Relaxed surfaces of ThY2AlN4H (I4/mcm)

Miller indices refer to the conventional cell with roughly a = 6.4 Å, c = 11.3 Å. A slab's termination, or an adsorbate's site, needn't be the most stable one. Unless it was free, the lattice is the bulk crystal's, which may come from another functional.

A (100) slab (8 Al, 8 H, 32 N, 8 Th and 16 Y atoms), relaxed in r2SCAN:
72
Lattice="6.3465 0 0 0 11.2043 0 0 0 29.422" pbc="T T F"
Y 4.242 0 8.005
Y 2.105 5.602 8.005
N 5.032 1.66 8.998
N 1.315 3.942 8.998
N 1.315 7.262 8.998
N 5.032 9.545 8.998
H 3.023 0 9.71
H 3.323 5.602 9.71
Al 0 2.801 9.804
Al 0 8.403 9.804
Th 3.173 2.801 10.291
Th 3.173 8.403 10.291
Y 5.496 0 10.868
Y 0.851 5.602 10.868
N 0.936 1.64 10.994
N 5.411 3.962 10.994
N 5.411 7.242 10.994
N 0.936 9.564 10.994
Y 2.113 0 12.053
N 4.118 1.552 12.113
N 2.229 4.05 12.113
Y 4.234 5.602 12.053
N 2.229 7.154 12.113
N 4.118 9.652 12.113
Th 0 2.801 13.01
Th 0 8.403 13.01
H 6.324 0 13.086
H 0.023 5.602 13.086
Al 3.173 2.801 13.236
Al 3.173 8.403 13.236
N 2.138 1.556 14.119
N 4.208 4.047 14.119
N 4.208 7.158 14.119
N 2.138 9.649 14.119
Y 4.18 0 14.152
Y 2.167 5.602 14.152
Y 1.007 0 15.27
N 5.312 1.556 15.303
N 1.035 4.047 15.303
Y 5.34 5.602 15.27
N 1.035 7.158 15.303
N 5.312 9.649 15.303
Al 0 2.801 16.186
Al 0 8.403 16.186
H 3.15 0 16.336
H 3.196 5.602 16.336
Th 3.173 2.801 16.412
Th 3.173 8.403 16.412
N 0.945 1.552 17.309
N 5.402 4.05 17.309
N 5.402 7.154 17.309
N 0.945 9.652 17.309
Y 5.286 0 17.369
Y 1.06 5.602 17.369
N 4.109 1.64 18.428
N 2.237 3.962 18.428
N 2.237 7.242 18.428
N 4.109 9.564 18.428
Y 2.323 0 18.554
Y 4.024 5.602 18.554
Th 0 2.801 19.131
Th 0 8.403 19.131
Al 3.173 2.801 19.618
Al 3.173 8.403 19.618
H 6.196 0 19.712
H 0.15 5.602 19.712
N 1.858 1.66 20.424
N 4.488 3.942 20.424
N 4.488 7.262 20.424
N 1.858 9.545 20.424
Y 1.068 0 21.417
Y 5.278 5.602 21.417

A (112) slab (6 Al, 6 H, 24 N, 6 Th and 12 Y atoms), relaxed in r2SCAN:
54
Lattice="7.178 0 0 0 8.9753 0 0 0 26.1274" pbc="T T F"
H 4.513 4.361 7.954
N 6.154 1.586 8.074
Al 0.699 2.175 8.109
Y 4.107 2.227 8.394
N 1.985 0.972 8.585
N 1.35 3.789 8.705
N 5.062 6.883 9.443
Th 6.612 4.902 9.538
Y 2.975 5.205 9.467
Y 2.963 8.222 9.605
N 0.944 6.743 9.675
Th 6.553 8.829 9.665
N 4.238 0.854 10.503
N 4.142 3.645 10.508
Y 2.061 2.292 10.692
N 7.034 2.161 11.019
H 1.642 0.011 11.333
Al 5.207 2.284 11.26
H 1.638 4.51 11.412
Al 5.1 6.766 11.352
N 3.301 6.71 11.659
N 6.144 5.339 11.995
Y 1.135 6.74 11.966
N 6.091 8.155 12.118
N 2.302 2.273 12.977
Th 3.753 0.126 13.064
Y 0.164 0.812 13.064
Y 0.164 3.721 13.064
Th 3.753 4.441 13.064
N 5.203 2.273 13.15
N 1.414 8.155 14.01
N 1.361 5.339 14.132
Y 6.37 6.74 14.161
N 4.204 6.71 14.468
H 5.868 4.51 14.715
H 5.863 0.011 14.795
Al 2.405 6.766 14.775
Al 2.299 2.284 14.868
N 0.471 2.161 15.109
Y 5.444 2.292 15.436
N 3.268 0.854 15.625
N 3.363 3.645 15.62
N 6.561 6.743 16.452
Y 4.542 8.222 16.523
Th 0.953 8.829 16.462
Th 0.894 4.902 16.59
Y 4.531 5.205 16.66
N 2.444 6.883 16.684
N 6.155 3.789 17.423
N 5.521 0.972 17.543
Y 3.398 2.227 17.733
Al 6.806 2.175 18.019
N 1.351 1.586 18.053
H 2.993 4.361 18.173

A (101) slab (4 Al, 4 H, 16 N, 4 Th and 8 Y atoms), relaxed in r2SCAN with the first 15 atoms held:
36
Lattice="6.3465 0 0 -3.1733 6.4384 0 0 0 26.8551" pbc="T T F"
Y 2.141 4.366 11.565
N 1 2.435 11.782
Al 0 0.873 12.047
Th 3.173 0.873 12.047
N -2.173 5.75 12.312
Y -1.032 3.819 12.53
N 1 5.172 13.332
H 3.173 3.31 13.428
N 5.346 1.449 13.523
Y 1.032 2.802 14.326
N 2.173 0.871 14.543
Al 0 5.748 14.808
Th 3.173 5.748 14.808
N -1 4.186 15.073
Y 4.205 2.255 15.291
H 0.172 0.122 8.181
N 4.729 2.077 8.223
Y 1.212 6.273 8.676
N 2.035 3.962 9.087
Th 0.25 2.326 9.344
Al 3.293 2.534 9.256
N 2.39 0.825 9.634
Y -2.116 5.43 9.764
N 5.394 0.218 10.606
H -0.081 4.811 10.653
N 4.046 3.036 10.925
N 2.185 3.525 16.14
H 0.028 1.721 16.301
N 0.885 6.374 16.355
Y 2.167 1.197 17.008
Th -0.151 4.198 17.423
N -2.253 5.766 17.417
Al 3.062 4.086 17.751
N 4.256 2.593 17.883
Y 5.286 0.385 18.159
N 1.574 4.74 18.714

A (111) slab (10 Al, 10 H, 40 N, 10 Th and 20 Y atoms), relaxed in r2SCAN:
90
Lattice="8.9753 0 0 -4.4877 12.0696 0 0 0 26.0348" pbc="T T F"
H 0.61 4.505 6.906
N 7.126 0.982 8.098
Th 0.033 2.291 8.064
Y 2.29 5.251 8.086
Al -2.138 8.662 8.081
N -1.698 6.964 8.545
N 5.257 9.46 8.485
N -0.726 9.709 8.541
H 4.434 5.423 8.691
Y 0.726 11.351 8.823
Y 3.757 11.145 8.904
N 2.062 3.371 8.975
N 0.852 0.66 9.534
Y 6.681 5.145 9.522
N 2.312 9.397 9.569
N 3.764 0.514 9.81
Al 6.663 1.796 9.782
Al 2.391 1.729 9.886
N -0.925 3.169 9.883
Th 0.054 7.986 9.945
N 2.049 6.302 10.018
Th 4.328 7.962 9.979
Y -2.217 10.785 10.079
N 5.378 2.863 10.608
N 6.8 0.186 10.777
Y 3.759 4.309 10.881
Y 0.785 4.363 10.945
H 4.483 10.459 10.969
N -2.26 8.688 11.132
H 0.069 10.396 11.056
N 5.311 5.863 11.384
N -0.891 5.79 11.455
N 2.264 2.424 11.634
Y 2.234 10.197 11.677
Al 2.188 6.928 11.912
Al -2.27 7.002 11.923
Th 0.107 0.802 12.035
Th 4.566 0.989 11.96
Y 6.719 3.837 12.288
N 3.596 8.136 12.285
N -2.355 11.552 12.327
N 0.801 8.071 12.45
N 2.219 5.268 12.711
H 0 3.532 13.017
H 4.488 3.532 13.017
Y 5.29 9.541 13.005
Y -0.802 9.593 13.03
N 6.756 1.796 13.324
N 3.687 11.063 13.585
Y 2.256 3.226 13.747
N -2.132 7.582 13.707
N 0.891 10.998 13.749
Th -0.107 6.262 13.999
Al 2.27 0.061 14.112
Al 6.788 0.135 14.122
Th 4.409 6.075 14.074
N 6.711 4.64 14.4
Y 2.253 8.937 14.357
N 0.891 1.274 14.58
N 3.665 1.201 14.651
N -2.228 10.445 14.903
H 4.419 8.737 14.979
Y -0.785 2.701 15.089
H 0.005 8.674 15.066
Y 5.216 2.754 15.154
N 2.175 6.878 15.257
N 3.597 4.201 15.427
N 6.927 0.762 16.016
Y -2.271 8.348 15.956
Al 6.584 5.335 16.148
Th 4.433 11.147 16.089
Th 0.159 11.172 16.056
N 0.925 3.895 16.152
N 5.212 6.55 16.225
Al 2.312 5.268 16.253
Y 2.294 1.919 16.513
N -0.852 6.404 16.5
N 2.176 9.737 16.466
N 6.914 3.692 17.06
Y 0.73 7.988 17.131
Y 3.762 7.783 17.212
H 4.541 1.641 17.343
N 1.698 0.1 17.49
N 5.214 9.424 17.494
N -0.769 9.673 17.549
Y 6.685 1.813 17.949
N 1.85 6.082 17.937
Th -0.033 4.773 17.971
Al -2.349 10.472 17.954
H -0.61 2.559 19.128
